Relaxed structures: Al0.875Ga0.125P/Al0.6875Ga0.3125As0.25P0.75 on AlP(001)

Each layer is strained to the substrate's lattice, and an alloy is one quasirandom cell.

Bulk Al0.6875Ga0.3125As0.25P0.75, strained in its (001) plane (11 Al, 4 As, 5 Ga and 12 P atoms), relaxed in r2SCAN+rVV10:
32
Lattice="7.7259 0 0 0 7.7259 0 0 0 11.0903" pbc="T T T"
Al 3.907 0.004 0.649
Al 3.914 3.858 0.658
Al 7.675 3.864 0.666
Al 7.681 7.723 0.657
As 1.937 0.012 2.068
P 5.788 0.009 2.072
As 1.939 3.85 2.067
P 5.787 3.853 2.071
Al 5.751 5.787 3.418
Al 1.933 1.933 3.546
Al 5.792 1.939 3.461
Ga 1.973 5.792 3.504
P 3.886 1.939 4.868
P 7.702 1.942 4.867
P 3.887 5.786 4.865
As 7.699 5.791 4.863
Ga 3.873 3.863 6.248
Ga 3.908 7.724 6.217
Al 7.68 0.043 6.251
Ga 7.719 3.829 6.285
As 1.938 0.005 7.637
P 5.787 0.005 7.636
P 1.941 3.857 7.631
P 5.787 3.856 7.634
Al 5.787 1.933 8.998
Al 1.94 1.973 9.048
Al 1.934 5.751 9.04
Ga 5.793 5.79 8.986
P 3.883 1.938 10.385
P 7.707 1.937 10.383
P 3.884 5.787 10.383
P 7.706 5.787 10.382

A superlattice of the two layers (39 Al, 7 As, 9 Ga and 41 P atoms), relaxed in r2SCAN:
96
Lattice="7.7259 0 0 0 7.7259 0 0 0 33.0092" pbc="T T T"
Al 3.872 0.003 0.674
Al 7.719 0.04 0.71
Al 7.72 3.822 0.705
Ga 3.875 3.862 0.67
P 1.942 0.008 2.045
P 1.942 3.855 2.043
P 5.786 0.007 2.061
P 5.789 3.856 2.061
Al 1.944 1.932 3.417
Al 5.784 1.932 3.426
Al 1.935 5.794 3.401
Al 5.793 5.794 3.412
P 0.002 1.933 4.773
P 3.863 1.932 4.793
P 0.004 5.794 4.768
P 3.861 5.794 4.773
Al 0.001 3.866 6.136
Al 3.863 3.868 6.143
Al 0.002 7.724 6.136
Al 3.863 7.721 6.143
P 5.796 0 7.501
P 1.931 3.864 7.5
P 5.797 3.863 7.5
P 1.932 7.725 7.502
Al 1.932 1.933 8.861
Al 5.795 1.933 8.865
Al 1.931 5.793 8.86
Ga 5.795 5.793 8.866
P 0.003 1.932 10.224
P 3.861 1.931 10.223
P 0.004 5.794 10.224
P 3.859 5.796 10.224
Al 3.861 0.001 11.588
Al 0.003 3.864 11.583
Ga 3.86 3.865 11.584
Al 0.003 7.725 11.583
P 5.797 3.865 12.939
P 5.796 7.724 12.938
P 1.929 3.866 12.957
P 1.93 7.723 12.954
Al 1.928 1.93 14.316
Al 5.797 1.931 14.292
Al 1.932 5.795 14.325
Al 5.793 5.795 14.299
P 3.875 1.929 15.657
P 7.713 1.931 15.675
P 3.876 5.796 15.676
P 7.711 5.795 15.678
Al 3.905 0.009 17.031
Al 3.901 3.853 17.023
Al 7.685 3.863 17.04
Al 7.681 7.725 17.046
As 1.94 3.846 18.445
P 5.784 3.851 18.431
As 1.938 0.015 18.45
P 5.785 0.01 18.451
Al 5.79 1.942 19.832
Al 5.75 5.782 19.786
Al 1.932 1.933 19.924
Ga 1.974 5.791 19.878
P 3.886 1.94 21.24
P 7.698 1.942 21.238
P 3.889 5.784 21.235
As 7.697 5.79 21.23
Al 7.679 0.042 22.618
Ga 3.871 3.864 22.621
Ga 3.909 7.723 22.584
Ga 7.716 3.829 22.654
As 1.937 0.004 24.004
P 5.787 0.006 24.002
P 1.938 3.857 24
P 5.786 3.856 24.002
Ga 5.793 5.79 25.349
Al 5.786 1.932 25.363
Al 1.939 1.973 25.413
Al 1.933 5.751 25.405
P 3.883 1.941 26.747
P 7.705 1.939 26.746
P 3.884 5.785 26.746
P 7.704 5.787 26.744
Al 3.907 0.004 28.096
Al 3.917 3.859 28.112
Al 7.671 3.865 28.118
Al 7.681 7.723 28.105
As 1.938 0.012 29.51
P 5.787 0.008 29.515
As 1.937 3.85 29.51
P 5.789 3.854 29.533
Al 5.792 1.928 30.912
Ga 1.974 5.793 30.945
Al 5.752 5.797 30.871
Al 1.933 1.932 30.985
P 3.881 1.929 32.312
P 7.708 1.93 32.312
P 3.883 5.797 32.313
As 7.704 5.796 32.314
